Relaxed crystal structures

ZrAs2O7 (P212121), relaxed in r2SCAN:
{"group": "P2_12_12_1", "cell": {"a": 8.733, "b": 8.624, "c": 8.811}, "sites": [["Zr", "4a", 0.0047, 0.0112, -0.0185], ["As", "4a", 0.3868, 0.3862, 0.4051], ["As", "4a", 0.6038, 0.6014, 0.6235], ["O", "4a", 0.5357, 0.4399, 0.5258], ["O", "4a", 0.2206, 0.4464, 0.4739], ["O", "4a", 0.4048, 0.1954, 0.4034], ["O", "4a", 0.4192, 0.4591, 0.2347], ["O", "4a", 0.7894, 0.6046, 0.5875], ["O", "4a", 0.5224, 0.7628, 0.5614], ["O", "4a", 0.5666, 0.5649, 0.8045]]}

ZrAs2O7 (P21/c), relaxed in r2SCAN:
{"group": "P2_1/n", "cell": {"a": 5.484, "b": 13.303, "c": 8.777, "beta": 90.49}, "sites": [["Zr", "4e", 0.2169, 0.1532, 0.8448], ["As", "4e", 0.7051, 0.9787, 0.8109], ["As", "4e", 0.7221, 0.3142, 0.9341], ["O", "4e", 0.5186, 0.246, 0.8382], ["O", "4e", 1.0079, 0.2773, 0.9064], ["O", "4e", 0.4281, 0.0274, 0.7885], ["O", "4e", 0.9082, 0.0654, 0.8614], ["O", "4e", 0.2951, 0.121, 0.0746], ["O", "4e", 0.1503, 0.1758, 0.6165], ["O", "4e", 0.7006, 0.4379, 0.8683]]}

ZrAs2O7 (C2/c), relaxed in r2SCAN:
{"group": "C2/c", "cell": {"a": 5.715, "b": 9.283, "c": 12.637, "beta": 90.67}, "sites": [["Zr", "4a", 0, 0, 0], ["As", "8f", 0.0049, 0.3556, 0.1245], ["O", "4e", 0, 0.2783, 0.25], ["O", "8f", 0.9996, 0.2123, 0.0459], ["O", "8f", 0.7686, 0.4585, 0.1095], ["O", "8f", 0.2491, 0.4516, 0.1141]]}

MgZrTeO6 (P321), relaxed in r2SCAN:
{"group": "P321", "cell": {"a": 8.702, "c": 4.787}, "sites": [["Zr", "3e", 0.368, 0, 0], ["Mg", "3f", 0.7069, 0, 0.5], ["Te", "1a", 0, 0, 0], ["Te", "2d", "1/3", "2/3", 0.4958], ["O", "6g", 0.1196, 0.9064, 0.7816], ["O", "6g", 0.4239, 0.5486, 0.7257], ["O", "6g", 0.2321, 0.7767, 0.2748]]}

MgZrTeO6 (P312), relaxed in r2SCAN:
{"group": "P312", "cell": {"a": 5.271, "c": 4.512}, "sites": [["Mg", "1a", 0, 0, 0], ["Zr", "1d", "1/3", "2/3", 0.5], ["Te", "1f", "2/3", "1/3", 0.5], ["O", "6l", 0.3614, 0.0236, 0.2662]]}

ZrAs2O7 (P21/c), relaxed in r2SCAN:
{"group": "P2_1/c", "cell": {"a": 5.552, "b": 7.058, "c": 16.633, "beta": 89.66}, "sites": [["Zr", "4e", 0.2608, 0.0834, 0.138], ["As", "4e", 0.773, 0.4086, 0.1596], ["As", "4e", 0.7574, 0.8072, 0.0779], ["O", "4e", 0.7924, 0.5615, 0.0774], ["O", "4e", 0.5672, 0.2497, 0.1336], ["O", "4e", 1.0445, 0.3131, 0.168], ["O", "4e", 0.4788, 0.8509, 0.1097], ["O", "4e", 0.9678, 0.8995, 0.1371], ["O", "4e", 0.307, 0.0351, 0.2604], ["O", "4e", 0.2005, 0.1381, 0.0181]]}
